Relaxed structures from a DFT study of Cl on O's site in amorphous In-Ga-Zn oxide (In:Ga:Zn = 1:3:6)

They can include metastable forms and reference structures, such as a clean host or a free molecule. Learned potentials proposed many of the starting structures, and made any amorphous part.

A periodic cell (ClGa21In7O83Zn42, charge +1), relaxed in r2SCAN:
154
Lattice="12.3624 0 0 0 12.3624 0 0 0 12.3624" pbc="T T T"
Zn 10.482 8.345 0.116
O 4.155 10.726 0.124
Zn 11.257 3.092 0.252
Ga 6.561 3.869 0.43
In 2.91 8.14 0.507
O 8.622 8.505 0.736
Ga 5.562 9.625 0.733
Zn 10.733 12.204 0.692
O 7.383 2.276 0.841
O 7.211 5.519 0.94
Zn 8.397 10.465 0.931
Ga 1.189 0.938 0.983
Zn 6.14 0.744 1.107
O 6.619 11.139 1.052
O 2.377 3.583 1.168
Zn 3.393 5.229 1.16
O 0.134 11.766 1.153
Zn 10.006 5.52 1.405
O 9.879 3.601 1.467
O 12.042 5.512 1.512
O 2.864 0.708 1.639
O 5.053 4.143 1.588
O 11.609 8.713 1.726
Ga 3.29 11.287 1.665
O 9.293 0.39 1.848
O 0.073 2.185 1.792
Ga 0.414 7.177 1.848
O 4.595 8.475 1.794
O 2.09 9.832 1.771
Ga 8.852 2.225 1.998
O 2.351 6.634 2.048
Ga 0.307 10.185 2.057
Zn 3.839 2.473 2.178
Zn 0.832 4.154 2.231
Ga 6.045 5.496 2.537
Zn 8.512 8.052 2.583
O 5.481 1.378 2.88
O 9.604 6.465 3.147
O 6.926 7.054 3.221
O 8.762 9.934 3.208
O 4.292 11.085 3.182
O 7.169 4.338 3.496
Zn 4.148 9.196 3.581
Ga 12.321 2.018 3.681
O 8.426 1.911 3.8
O 0.41 7.267 3.767
In 9.017 12.193 3.82
O 12.231 10.385 3.874
O 4.819 5.812 4.048
Zn 2.391 6.682 3.971
Ga 5.169 0.001 4.146
Zn 6.587 2.579 4.051
O 3.532 3.002 4.09
O 0.321 3.774 4.078
Ga 8.17 5.738 4.148
O 1.241 0.794 4.227
Zn 10.418 9.555 4.322
O 10.89 1.217 4.481
Zn 11.145 6.611 4.54
Zn 7.379 9.941 4.62
O 6.95 11.895 4.627
Zn 0.846 8.964 4.723
O 2.753 8.47 4.766
O 5.7 9.076 4.768
Ga 2.708 1.581 5.039
Ga 5.864 7.198 4.954
Ga 3.972 4.478 5.074
Zn 12.014 12.003 5.087
Cl 9.818 4.464 5.222
O 10.033 11.196 5.331
Zn 9.436 2.19 5.467
O 2.502 5.497 5.453
O 4.13 0.554 5.575
O 10.336 8.095 5.567
O 7.444 6.448 5.694
O 6.76 2.245 5.969
In 0.879 4.366 6.029
O 1.857 2.528 6.391
O 11.916 5.95 6.428
Zn 7.156 0.392 6.452
O 4.843 7.47 6.51
O 7.756 9.423 6.533
Zn 8.586 7.686 6.63
Ga 2.857 8.357 6.644
O 0.818 8.988 6.706
O 4.533 4.182 6.883
O 0.026 12.071 7.019
In 5.618 9.496 7.066
Zn 9.325 10.527 7.073
O 9.793 2.403 7.305
O 3.521 9.945 7.279
Ga 6.08 3.201 7.358
Zn 10.352 5.222 7.384
In 11.477 7.849 7.497
O 5.957 11.578 7.494
O 8.677 12.295 7.609
Zn 1.125 1.182 7.673
Zn 4.309 6.054 7.664
Ga 0.307 10.456 7.849
Zn 4.439 0.356 7.923
Zn 10.567 0.697 7.949
O 2.713 7.134 8.001
O 7.439 4.231 8.115
O 9.642 6.923 8.058
O 10.896 9.826 8.125
O 1.179 4.336 8.228
Zn 2.848 3.225 8.256
O 2.832 1.305 8.545
O 5.561 2.023 8.675
Ga 8.906 3.22 8.681
Zn 1.28 6.172 8.65
O 12.099 1.824 8.868
Zn 7.332 11.48 8.878
O 5.445 8.977 9.132
O 10.228 4.47 9.168
Zn 12.046 3.663 9.387
O 5.065 5.903 9.429
O 12.207 7.07 9.444
In 3.337 9.993 9.384
O 1.22 10.225 9.39
Zn 6.968 5.428 9.518
O 8.452 9.984 9.468
O 10.639 12.083 9.695
O 4.124 11.823 9.814
Zn 9.826 6.417 10.02
Zn 7.18 8.704 10.015
Ga 10.187 10.291 10.038
O 8.228 2.362 10.142
O 3.169 3.522 10.281
O 7.885 6.84 10.345
Ga 6.314 1.97 10.37
O 7.01 0.098 10.533
Zn 12.162 0.82 10.504
Zn 3.237 1.116 10.501
Zn 4.685 7.608 10.474
Zn 0.689 8.608 10.537
Ga 4.412 4.754 10.74
O 2.958 8.527 10.812
In 9.051 0.603 10.903
O 6.099 3.902 10.995
O 11.236 9.191 10.978
O 0.048 4.046 11.312
Zn 5.319 11.788 11.315
O 1.462 1.272 11.513
O 5.049 1.409 11.731
Zn 1.818 3.31 11.658
Zn 12.221 5.937 11.732
O 6.099 8.473 11.75
O 10.786 1.411 11.824
O 3.979 6.097 11.916
O 10.305 6.391 11.945
O 9.521 11.159 11.916
Zn 7.487 7.108 12.264
O 0.919 7.483 12.31

A periodic cell (ClGa21In7O83Zn42, charge +1), relaxed in HSE06:
154
Lattice="12.3624 0 0 0 12.3624 0 0 0 12.3624" pbc="T T T"
Zn 10.492 8.34 0.115
O 4.147 10.736 0.118
Zn 11.252 3.076 0.251
Ga 6.56 3.873 0.437
In 2.888 8.157 0.51
O 8.629 8.5 0.737
Ga 5.539 9.626 0.718
Zn 10.715 12.217 0.699
O 7.383 2.291 0.86
O 7.21 5.516 0.944
Zn 8.367 10.445 0.861
Ga 1.187 0.929 0.984
O 6.606 11.135 1.018
Zn 6.144 0.754 1.108
O 2.382 3.598 1.175
Zn 3.397 5.245 1.163
O 0.118 11.774 1.165
Zn 10.012 5.512 1.418
O 9.883 3.594 1.47
O 12.048 5.523 1.521
O 2.859 0.705 1.637
O 5.058 4.157 1.596
O 11.625 8.719 1.718
Ga 3.291 11.289 1.659
O 0.087 2.188 1.788
O 4.569 8.491 1.781
O 2.08 9.848 1.759
O 9.286 0.401 1.862
Ga 0.417 7.187 1.85
Ga 8.849 2.232 2.013
O 2.346 6.649 2.046
Ga 0.305 10.195 2.061
Zn 3.836 2.482 2.191
Zn 0.833 4.159 2.234
Ga 6.061 5.485 2.55
Zn 8.508 8.058 2.585
O 5.484 1.379 2.882
O 9.606 6.468 3.152
O 6.928 7.048 3.221
O 8.752 9.92 3.237
O 4.297 11.089 3.168
O 7.19 4.335 3.499
Zn 4.157 9.207 3.583
Ga 12.344 2.021 3.674
O 8.439 1.905 3.816
O 0.408 7.282 3.765
In 8.988 12.184 3.807
O 12.234 10.384 3.876
Zn 2.376 6.698 3.974
Ga 5.163 0.005 4.139
Zn 6.602 2.576 4.064
O 3.546 3.001 4.106
O 0.328 3.772 4.082
Ga 8.175 5.743 4.145
O 4.845 5.8 4.067
O 1.256 0.802 4.224
Zn 10.413 9.575 4.332
O 10.916 1.222 4.463
Zn 11.149 6.621 4.548
Zn 7.367 9.946 4.643
O 6.942 11.899 4.62
Zn 0.853 8.971 4.732
O 2.76 8.474 4.774
O 5.699 9.063 4.771
Ga 2.714 1.586 5.045
Ga 5.873 7.193 4.961
Ga 3.976 4.481 5.082
Zn 12.019 12.011 5.078
Cl 9.825 4.475 5.229
O 10.021 11.227 5.315
O 2.497 5.486 5.428
Zn 9.504 2.192 5.45
O 4.119 0.539 5.561
O 10.349 8.109 5.575
O 7.458 6.453 5.686
O 6.716 2.235 5.976
In 0.886 4.368 6.022
O 1.85 2.531 6.385
O 11.928 5.949 6.431
Zn 7.138 0.39 6.454
O 4.863 7.475 6.517
O 7.749 9.42 6.548
Zn 8.593 7.689 6.628
Ga 2.862 8.357 6.645
O 0.818 8.989 6.711
O 4.531 4.189 6.888
O 0.036 12.062 7.012
In 5.617 9.486 7.081
Zn 9.323 10.536 7.056
O 9.787 2.398 7.303
O 3.527 9.929 7.299
Ga 6.067 3.198 7.364
Zn 10.361 5.24 7.39
In 11.475 7.861 7.493
O 5.952 11.562 7.494
O 8.671 12.294 7.602
Zn 1.117 1.187 7.665
Zn 4.328 6.063 7.67
Ga 0.31 10.453 7.846
Zn 4.439 0.347 7.935
Zn 10.563 0.697 7.95
O 2.715 7.117 7.974
O 7.43 4.218 8.12
O 9.652 6.935 8.058
O 10.897 9.835 8.116
O 1.167 4.33 8.218
Zn 2.832 3.22 8.268
O 2.825 1.301 8.54
Zn 1.274 6.169 8.62
O 5.56 2.022 8.682
Ga 8.901 3.217 8.671
O 12.098 1.819 8.871
Zn 7.338 11.474 8.869
O 5.445 8.969 9.136
O 10.221 4.466 9.159
Zn 12.041 3.66 9.389
O 5.063 5.894 9.439
O 12.217 7.091 9.405
In 3.334 9.983 9.392
O 1.224 10.218 9.383
Zn 6.957 5.405 9.537
O 8.447 9.979 9.48
O 10.629 12.082 9.69
O 4.11 11.81 9.814
Zn 9.821 6.411 10.021
Zn 7.181 8.685 10.008
Ga 10.182 10.291 10.02
O 8.234 2.354 10.133
O 3.165 3.521 10.288
O 7.884 6.824 10.345
Ga 6.323 1.964 10.368
O 7.023 0.1 10.523
Zn 12.156 0.821 10.506
Zn 3.226 1.105 10.492
Zn 4.687 7.6 10.494
Zn 0.667 8.606 10.526
Ga 4.41 4.745 10.742
O 2.972 8.534 10.825
In 9.055 0.599 10.887
O 6.096 3.896 11.006
O 11.218 9.193 10.967
O 0.05 4.04 11.316
Zn 5.322 11.791 11.302
O 1.462 1.266 11.52
O 5.068 1.399 11.728
Zn 1.819 3.303 11.671
O 10.777 1.405 11.816
Zn 12.219 5.922 11.767
O 6.106 8.472 11.756
O 3.973 6.085 11.908
O 10.309 6.387 11.948
O 9.52 11.175 11.909
Zn 7.492 7.104 12.264
O 0.918 7.484 12.306

A periodic cell (ClGa21In7O83Zn42, charge -1), relaxed in r2SCAN:
154
Lattice="12.3624 0 0 0 12.3624 0 0 0 12.3624" pbc="T T T"
Zn 10.322 8.433 0.014
O 0.712 7.556 0.115
O 4.146 10.719 0.085
Zn 11.386 3.122 0.239
Ga 6.77 3.903 0.51
Zn 10.772 12.159 0.61
In 2.714 7.948 0.669
O 8.527 8.559 0.746
Ga 5.5 9.58 0.727
O 7.391 2.185 0.806
Ga 1.24 0.952 0.881
Zn 8.39 10.517 0.984
Zn 6.09 0.708 1.081
O 9.753 3.524 1.126
O 2.658 3.57 1.116
O 7.603 5.477 1.097
O 6.57 11.105 1.055
O 0.191 11.793 1.066
Zn 3.851 5.181 1.333
Zn 9.791 5.44 1.282
O 12.054 5.411 1.416
O 2.893 0.671 1.571
Ga 3.281 11.244 1.634
O 0.184 2.241 1.661
O 11.382 9.024 1.658
O 9.367 0.32 1.849
O 5.457 4.214 1.83
O 4.486 8.465 1.792
O 2.07 9.812 1.802
Ga 8.917 2.137 1.905
Ga 11.978 7.232 1.936
Ga 0.311 10.247 2.032
O 2.494 6.284 2.103
Zn 3.833 2.405 2.231
Zn 1.22 4.539 2.184
O 10.141 6.859 2.631
Zn 8.585 8.005 2.627
O 5.467 1.35 2.873
Ga 6.467 5.49 2.881
O 8.738 10 3.214
O 4.275 11.079 3.167
O 6.971 7.211 3.311
Ga 0.152 2.133 3.529
Zn 4.104 9.19 3.582
O 8.45 1.94 3.732
O 0.325 7.324 3.691
In 9.011 12.238 3.844
Zn 2.265 6.713 3.932
O 12.252 10.45 3.859
O 0.866 3.77 3.95
Cl 10.402 4.321 3.959
O 1.356 0.833 4.141
Zn 6.564 2.523 4.079
O 4.906 5.847 4.114
O 3.718 3.02 4.166
O 7.194 4.363 4.168
Ga 5.139 12.344 4.159
O 11.066 1.328 4.346
Zn 10.421 9.619 4.269
Zn 10.991 6.563 4.509
Zn 7.334 9.96 4.569
O 6.934 11.937 4.632
O 2.69 8.486 4.746
Zn 0.798 8.988 4.699
O 5.637 9.161 4.811
Ga 2.744 1.649 5.049
Ga 5.859 7.275 4.955
Zn 12.1 12.11 5.015
Ga 3.973 4.58 5.096
Zn 9.731 2.512 5.207
O 10.093 11.29 5.313
O 2.494 5.6 5.49
O 10.295 8.129 5.509
O 4.095 0.519 5.59
Ga 8.098 5.01 5.667
O 6.619 2.205 6.016
In 0.862 4.411 5.976
O 7.198 6.583 6.048
O 11.74 5.856 6.34
O 1.821 2.555 6.377
Zn 7.16 0.408 6.47
O 4.714 7.546 6.492
O 7.733 9.524 6.502
Zn 8.578 7.805 6.634
Ga 2.856 8.361 6.631
O 0.786 8.952 6.683
O 4.442 4.214 6.948
Zn 9.34 10.578 7.003
O 0.068 12.058 6.973
O 9.754 2.42 7.103
Zn 10.016 5.247 7.122
In 5.581 9.521 7.094
O 3.472 9.97 7.313
Ga 5.922 3.133 7.405
In 11.471 7.796 7.461
O 5.944 11.587 7.518
Zn 1.1 1.2 7.649
O 8.663 12.306 7.63
Zn 4.316 6.135 7.709
Ga 0.299 10.437 7.819
Zn 4.362 0.278 7.91
Zn 10.531 0.743 7.868
O 7.318 4.192 8.083
O 9.623 7.011 8.065
O 2.712 7.221 8.09
O 10.874 9.829 8.064
Zn 2.831 3.26 8.229
O 1.175 4.384 8.185
O 2.809 1.321 8.51
Ga 8.891 3.228 8.524
Zn 1.314 6.186 8.7
O 12.031 1.877 8.785
O 5.481 2 8.761
Zn 7.325 11.481 8.891
O 10.178 4.503 9.015
O 5.39 8.937 9.165
Zn 11.993 3.746 9.299
O 12.206 7.085 9.415
In 3.286 9.895 9.436
O 1.181 10.179 9.379
Zn 6.981 5.453 9.472
O 5.071 5.889 9.457
O 8.4 9.96 9.469
O 10.635 12.1 9.629
O 4.059 11.768 9.795
Ga 10.161 10.306 9.936
O 8.244 2.345 10.001
Zn 9.856 6.424 9.962
Zn 7.138 8.673 10.044
O 3.211 3.524 10.246
Zn 12.162 0.891 10.433
Ga 6.339 1.976 10.403
O 7.871 6.818 10.374
O 7.015 0.111 10.549
Zn 3.268 1.146 10.453
Zn 4.622 7.56 10.599
Zn 0.637 8.587 10.588
Ga 4.473 4.705 10.769
In 9.079 0.635 10.865
O 2.867 8.452 10.933
O 11.18 9.211 10.907
O 6.176 3.906 11.101
O 0.125 4.069 11.221
Zn 5.293 11.778 11.27
O 1.488 1.312 11.424
O 5.027 1.391 11.708
Zn 1.891 3.359 11.677
O 10.826 1.413 11.79
Zn 12.216 5.918 11.803
O 6.068 8.401 11.78
O 10.296 6.438 11.872
O 9.48 11.182 11.888
O 4.054 6.026 11.965
Zn 7.507 7.088 12.311

A periodic cell (ClGa21In7O83Zn42, charge -1), relaxed in HSE06:
154
Lattice="12.3624 0 0 0 12.3624 0 0 0 12.3624" pbc="T T T"
Zn 10.398 8.344 0.006
O 4.177 10.814 0.117
Zn 11.373 3.093 0.238
Ga 6.752 3.917 0.518
In 2.721 7.966 0.585
Zn 10.745 12.182 0.622
Ga 5.476 9.605 0.698
O 7.389 2.218 0.847
O 8.618 8.542 0.769
Zn 8.337 10.463 0.794
Ga 1.214 0.911 0.88
Zn 6.11 0.711 1.09
O 2.655 3.602 1.132
O 7.607 5.481 1.088
O 6.586 11.102 1.075
O 0.157 11.752 1.069
O 9.787 3.521 1.181
Zn 3.832 5.227 1.336
Zn 9.733 5.441 1.269
O 12.101 5.495 1.458
O 11.59 8.84 1.547
O 2.858 0.678 1.593
O 0.18 2.212 1.655
Ga 3.283 11.264 1.652
O 5.446 4.247 1.826
O 4.47 8.492 1.752
O 2.089 9.822 1.781
O 9.357 0.334 1.854
Ga 8.914 2.146 1.934
Ga 0.332 10.204 2.024
O 2.464 6.346 2.095
Zn 3.811 2.41 2.241
Zn 1.246 4.559 2.208
Ga 11.848 7.145 2.202
O 10.053 6.82 2.736
Zn 8.538 8.035 2.655
O 5.455 1.355 2.876
Ga 6.449 5.49 2.884
O 4.259 11.09 3.187
O 6.917 7.216 3.291
O 8.748 9.968 3.293
Ga 0.16 2.129 3.521
Zn 4.093 9.193 3.555
O 8.451 1.91 3.751
O 12.206 10.399 3.832
In 8.975 12.2 3.815
O 0.859 3.765 3.949
Zn 2.265 6.723 3.941
O 0.273 7.265 3.868
Cl 10.416 4.286 3.983
O 1.354 0.828 4.141
Zn 6.573 2.521 4.081
O 7.214 4.362 4.135
O 4.894 5.825 4.13
O 3.701 3.018 4.177
Ga 5.124 12.356 4.163
O 11.083 1.324 4.332
Zn 10.387 9.637 4.381
Zn 7.299 9.967 4.589
O 6.919 11.943 4.626
Zn 10.909 6.499 4.65
O 2.681 8.493 4.746
Zn 0.79 8.987 4.729
O 5.612 9.149 4.812
Ga 5.828 7.268 4.95
Zn 12.098 12.108 5.001
Ga 2.729 1.651 5.053
Ga 3.959 4.569 5.116
Zn 9.747 2.469 5.212
O 10.074 11.343 5.328
O 2.479 5.584 5.484
O 4.08 0.528 5.589
Ga 8.095 5.016 5.638
O 10.255 8.12 5.561
O 6.596 2.223 6.019
In 0.854 4.409 5.974
O 7.176 6.574 6.017
O 1.799 2.561 6.366
O 11.728 5.816 6.394
Zn 7.141 0.424 6.465
O 4.696 7.543 6.487
O 7.715 9.534 6.508
Ga 2.856 8.35 6.632
Zn 8.51 7.8 6.668
O 0.768 8.943 6.691
O 4.436 4.22 6.962
Zn 9.303 10.608 7.024
O 0.107 12.043 6.959
O 9.755 2.428 7.109
In 5.571 9.527 7.076
Zn 9.995 5.242 7.16
O 3.471 9.952 7.32
Ga 5.92 3.149 7.416
In 11.404 7.819 7.441
O 5.923 11.596 7.493
Zn 1.093 1.215 7.64
O 8.64 12.34 7.639
Zn 4.32 6.152 7.732
Ga 0.304 10.427 7.809
Zn 4.351 0.298 7.897
Zn 10.53 0.755 7.864
O 10.87 9.856 8.043
O 7.325 4.186 8.096
O 9.569 7.007 8.064
O 2.696 7.211 8.085
Zn 2.824 3.281 8.248
O 1.17 4.381 8.188
O 2.802 1.347 8.509
Ga 8.888 3.221 8.527
Zn 1.269 6.199 8.66
O 12.032 1.882 8.787
O 5.488 2.012 8.767
Zn 7.284 11.498 8.879
O 10.17 4.487 9.032
O 5.489 8.942 9.105
Zn 11.996 3.752 9.316
O 12.109 7.066 9.298
In 3.316 9.897 9.426
O 8.404 10.005 9.427
O 1.194 10.123 9.362
Zn 7.01 5.434 9.504
O 5.107 5.886 9.46
O 10.645 12.11 9.611
O 4.05 11.782 9.772
Ga 10.146 10.329 9.915
O 8.247 2.346 10.007
Zn 9.912 6.42 9.958
Zn 7.212 8.651 9.986
O 3.216 3.548 10.269
Zn 12.164 0.904 10.431
Zn 3.263 1.155 10.444
Ga 6.344 1.987 10.405
O 7.91 6.811 10.386
O 7.024 0.123 10.549
Zn 0.543 8.579 10.463
Zn 4.775 7.571 10.598
In 9.088 0.639 10.824
Ga 4.488 4.72 10.776
O 11.094 9.162 10.846
O 3.198 8.58 10.975
O 6.188 3.908 11.104
Zn 5.283 11.813 11.242
O 0.119 4.048 11.256
O 1.488 1.296 11.436
O 5.043 1.407 11.709
Zn 1.893 3.351 11.694
O 10.812 1.402 11.776
O 6.182 8.475 11.784
O 9.496 11.203 11.84
Zn 12.267 5.915 11.859
O 10.323 6.381 11.892
O 4.149 6.035 11.983
O 0.944 7.492 12.02
Zn 7.543 7.11 12.314

A periodic cell (Ga21In7O84Zn42), relaxed in r2SCAN:
154
Lattice="12.3624 0 0 0 12.3624 0 0 0 12.3624" pbc="T T T"
O 4.09 10.676 0.12
Zn 11.434 3.12 0.38
Ga 6.714 3.838 0.445
In 2.673 7.901 0.619
O 8.613 8.469 0.626
Zn 8.298 10.386 0.649
Ga 5.427 9.518 0.731
Zn 10.73 12.222 0.707
O 7.478 2.202 0.837
O 7.568 5.449 0.821
Ga 1.213 0.812 0.928
O 6.557 11.052 0.946
Zn 9.599 5.35 1.022
O 0.126 11.647 1.041
Zn 6.15 0.722 1.088
O 2.573 3.504 1.181
Zn 3.733 5.111 1.202
O 9.953 3.539 1.532
O 12.027 5.431 1.455
O 2.855 0.549 1.662
O 0.184 2.112 1.723
O 5.364 4.195 1.725
O 11.342 8.729 1.736
Ga 3.252 11.118 1.707
O 4.427 8.396 1.79
O 2.01 9.708 1.833
O 9.324 0.332 1.917
Ga 8.919 2.167 2.038
Ga 0.232 10.085 2
O 2.478 6.238 2.131
Zn 3.798 2.304 2.208
Zn 1.207 4.543 2.26
Ga 11.671 6.998 2.284
Zn 8.445 8.039 2.513
Ga 6.333 5.484 2.674
O 9.79 6.506 2.829
O 5.514 1.341 2.87
O 6.796 7.198 3.07
O 4.366 10.938 3.176
O 8.697 9.827 3.349
O 7.582 4.307 3.403
Ga 0.131 2.13 3.579
Zn 4.211 9.032 3.636
O 0.292 7.173 3.848
O 12.176 10.389 3.812
O 8.511 1.914 3.87
In 8.968 12.18 3.882
Zn 6.674 2.611 4.022
O 0.548 3.873 4.004
Zn 2.301 6.675 3.958
O 3.597 2.921 4.11
Ga 8.826 5.44 4.129
Ga 5.159 12.306 4.115
O 1.298 0.786 4.161
O 5.223 5.568 4.332
Zn 10.373 9.557 4.368
O 11.053 1.421 4.458
O 6.925 11.84 4.628
Zn 0.737 8.96 4.661
Zn 7.258 9.863 4.654
O 2.674 8.452 4.782
Ga 2.739 1.51 5.048
Zn 11.305 6.349 4.97
O 5.632 8.831 4.989
Zn 12.039 12.106 5.025
Ga 4.045 4.383 5.11
Ga 6.224 7.012 5.061
Zn 9.793 2.674 5.247
O 10.135 4.684 5.179
O 7.979 6.498 5.346
O 10.109 11.273 5.323
O 2.61 5.477 5.411
O 4.112 0.421 5.553
O 10.54 8.079 5.595
O 6.551 2.264 5.918
In 1.01 4.309 6.045
Zn 7.102 0.466 6.42
O 1.883 2.462 6.378
O 7.835 9.46 6.54
Zn 8.733 7.768 6.553
O 12.1 5.86 6.696
Ga 2.575 8.617 6.655
O 0.743 9.123 6.671
O 4.447 4.132 6.975
O 5.904 7.075 6.986
O 0.024 12.147 6.986
Zn 9.326 10.67 7.057
O 9.767 2.715 7.19
Zn 10.302 5.039 7.195
In 5.706 9.382 7.181
O 3.621 9.927 7.319
Ga 6.052 3.216 7.387
Zn 4.287 6.101 7.55
O 6.001 11.542 7.482
O 8.678 0.093 7.553
In 11.446 7.88 7.612
Zn 1.128 1.211 7.714
O 2.756 7.19 7.756
Zn 4.451 0.274 7.932
Zn 10.497 0.94 7.9
Ga 0.235 10.568 7.874
O 7.38 4.352 8.01
O 9.643 6.807 7.954
O 10.849 9.896 8.118
Zn 2.979 3.188 8.301
O 1.337 4.306 8.271
O 2.857 1.251 8.538
Zn 1.33 6.18 8.486
Zn 6.853 6.15 8.616
O 5.591 1.992 8.683
Ga 8.835 3.388 8.666
O 12.059 1.925 8.827
Zn 7.355 11.625 8.869
O 10.252 4.511 9.168
O 5.406 8.987 9.228
O 12.36 7.165 9.35
O 1.249 10.232 9.335
Zn 12.101 3.772 9.401
O 4.994 5.902 9.381
In 3.366 9.966 9.475
O 8.417 10.094 9.469
O 10.619 12.2 9.636
O 4.184 11.8 9.836
Zn 9.696 6.313 9.928
Ga 10.16 10.411 10.029
O 8.218 2.413 10.062
O 7.805 6.929 10.127
Zn 7.16 8.835 10.081
O 3.279 3.411 10.318
Ga 6.299 1.974 10.403
Zn 12.144 0.929 10.483
Zn 3.277 1.1 10.51
Zn 0.712 8.627 10.534
O 7.048 0.152 10.571
Zn 4.641 7.526 10.554
Ga 4.526 4.697 10.689
In 9.083 0.735 10.91
O 2.958 8.485 10.88
O 11.217 9.254 10.888
O 6.096 3.785 11.096
O 0.152 4.053 11.335
Zn 5.347 11.742 11.371
O 1.482 1.241 11.482
Zn 1.915 3.293 11.701
O 5.047 1.336 11.787
Zn 12.277 5.929 11.841
O 10.285 6.351 11.811
O 6.081 8.411 11.775
O 10.811 1.466 11.868
O 4.029 6.001 11.905
O 9.524 11.236 11.86
Zn 7.482 7.051 12.096
O 0.781 7.569 12.228
Zn 10.463 8.31 12.307
